Relaxed structures from a DFT study of gaseous In(EtCp)Me; name: (ethylcyclopentadienyl)(methyl)indium

They can include metastable forms and fragments. An ion may have rearranged or come apart. Learned potentials proposed many of the starting structures.

The neutral form of In(EtCp)Me (8 C, 12 H and 1 In atoms, doublet), relaxed in ωB97X-D3(BJ):
21
pbc="F F F"
In -0.8 -1.071 1.368
C -0.913 0.491 -0.67
C 0.33 -0.22 -0.616
C 0.806 -1.268 -1.588
C 1.513 -0.654 -2.801
C 1.099 0.375 0.438
C 0.361 1.469 0.967
C -0.87 1.54 0.289
H -1.708 0.305 -1.395
H -0.053 -1.872 -1.927
H 1.49 -1.964 -1.074
H 1.854 -1.434 -3.502
H 0.838 0.025 -3.346
H 2.391 -0.068 -2.487
H 2.117 0.086 0.71
H 0.677 2.109 1.792
H -1.677 2.244 0.497
C -1.752 -0.136 3.131
H -2.569 0.508 2.776
H -2.14 -0.928 3.787
H -0.994 0.464 3.651

The cation of In(EtCp)Me (8 C, 12 H and 1 In atoms, charge +1, singlet), relaxed in ωB97X-D3(BJ):
21
pbc="F F F"
In -1.155 -0.583 0.233
C 0.154 -0.553 -1.716
C 0.694 0.418 -0.804
C 2.076 0.417 -0.206
C 2.089 0.602 1.313
C -0.32 1.423 -0.616
C -1.454 1.084 -1.429
C -1.163 -0.136 -2.105
H 0.687 -1.428 -2.092
H 2.65 1.227 -0.686
H 2.581 -0.522 -0.481
H 3.119 0.617 1.699
H 1.611 1.547 1.614
H 1.563 -0.227 1.819
H -0.216 2.327 -0.015
H -2.367 1.673 -1.53
H -1.814 -0.649 -2.814
C -2.07 -1.674 1.764
H -3.087 -1.286 1.902
H -2.096 -2.731 1.47
H -1.481 -1.544 2.681

The anion of In(EtCp)Me (8 C, 12 H and 1 In atoms, charge -1, singlet), relaxed in ωB97X-D3(BJ):
21
pbc="F F F"
In -2.007 -0.237 -0.589
C 0.572 0.686 -0.58
C 0.955 0.092 0.653
C 1.831 -1.126 0.812
C 1.11 -2.335 1.423
C 0.34 0.827 1.692
C -0.427 1.869 1.116
C -0.282 1.798 -0.293
H 0.926 0.386 -1.571
H 2.235 -1.407 -0.177
H 2.71 -0.881 1.44
H 1.783 -3.206 1.524
H 0.247 -2.623 0.803
H 0.716 -2.089 2.423
H 0.397 0.591 2.759
H -1.026 2.604 1.661
H -0.699 2.493 -1.026
C -2.302 0.531 -2.74
H -1.341 0.656 -3.274
H -2.94 -0.152 -3.334
H -2.8 1.521 -2.722
